Relaxed surfaces of BaBi2Te4 (Pnma)

Miller indices refer to the conventional cell with roughly a = 13.8 Å, b = 4.5 Å, c = 16.3 Å. A slab's termination, or an adsorbate's site, needn't be the most stable one. Unless it was free, the lattice is the bulk crystal's, which may come from another functional.

A (101) slab (4 Ba, 8 Bi and 16 Te atoms), relaxed in r2SCAN+rVV10 with the first 13 atoms held:
28
Lattice="4.5206 0 0 0 21.5006 0 0 0 27.6022" pbc="T T F"
Te 1.13 7.871 11.556
Te 3.39 0.199 11.962
Bi 3.39 5.756 12.35
Te 1.13 17.774 12.27
Te 3.39 14.027 12.489
Te 1.13 3.849 13.169
Bi 1.13 0.795 14.045
Te 1.13 10.878 14.001
Ba 3.39 16.954 14.869
Te 3.39 6.902 15.372
Bi 3.39 12.646 15.351
Te 1.13 19.674 15.648
Te 3.39 1.826 16.016
Te 3.39 9.151 8.189
Te 1.13 20.36 8.524
Bi 1.13 7.205 8.747
Te 3.39 16.392 8.722
Te 3.39 4.749 9.451
Ba 1.13 2.091 10.06
Bi 3.39 19.072 10.074
Bi 1.13 15.42 10.621
Ba 3.39 10.603 11.419
Bi 1.13 9.115 16.354
Te 1.13 14.489 16.388
Ba 1.13 4.477 16.514
Te 3.39 10.605 17.745
Bi 3.39 21.212 17.939
Te 1.13 1.157 19.296

A (201) slab (8 Ba, 16 Bi and 32 Te atoms), relaxed in r2SCAN+rVV10 with the first 22 atoms held:
56
Lattice="4.5206 0 0 0 35.6808 0 0 0 29.7275" pbc="T T F"
Bi 1.13 16.44 12.096
Te 1.13 19.617 12.167
Ba 3.39 26.623 12.271
Te 1.13 0.763 12.593
Te 1.13 13.461 12.849
Bi 1.13 31.133 13.213
Bi 3.39 34.848 13.92
Te 3.39 16.839 14.284
Te 3.39 29.537 14.539
Ba 1.13 3.677 14.862
Te 3.39 10.683 14.966
Bi 3.39 13.86 15.037
Te 1.13 26.081 15.048
Bi 1.13 8.62 15.182
Te 3.39 21.877 15.177
Te 3.39 6.364 15.312
Te 1.13 33.18 15.443
Ba 1.13 19.205 15.836
Te 3.39 1.339 16.314
Bi 1.13 23.462 16.655
Bi 3.39 27.368 16.862
Te 1.13 13.811 17.203
Te 3.39 32.146 7.753
Te 3.39 1.315 8.605
Te 1.13 5.448 8.63
Bi 3.39 29.494 8.64
Te 3.39 21.479 8.803
Te 3.39 25.927 8.764
Ba 1.13 18.936 8.917
Bi 1.13 23.889 8.906
Ba 1.13 34.247 9.473
Te 3.39 16.393 9.878
Bi 1.13 2.723 10.117
Bi 3.39 6.477 10.43
Te 1.13 29.165 10.612
Ba 3.39 11.04 11.682
Te 3.39 32.86 11.694
Te 1.13 23.921 11.827
Te 1.13 8.464 11.889
Te 3.39 4.078 12.09
Bi 3.39 21.675 12.127
Ba 3.39 31.505 17.624
Te 3.39 17.475 17.993
Bi 3.39 6.365 18.228
Te 1.13 8.819 18.234
Bi 1.13 0.827 18.323
Te 1.13 4.367 18.397
Te 3.39 24.745 18.375
Te 1.13 28.942 18.376
Ba 3.39 11.524 18.506
Te 1.13 21.163 18.729
Te 1.13 33.9 19.221
Bi 1.13 15.809 19.83
Bi 3.39 19.457 20.097
Te 3.39 14.065 20.904
Te 1.13 18.021 21.774
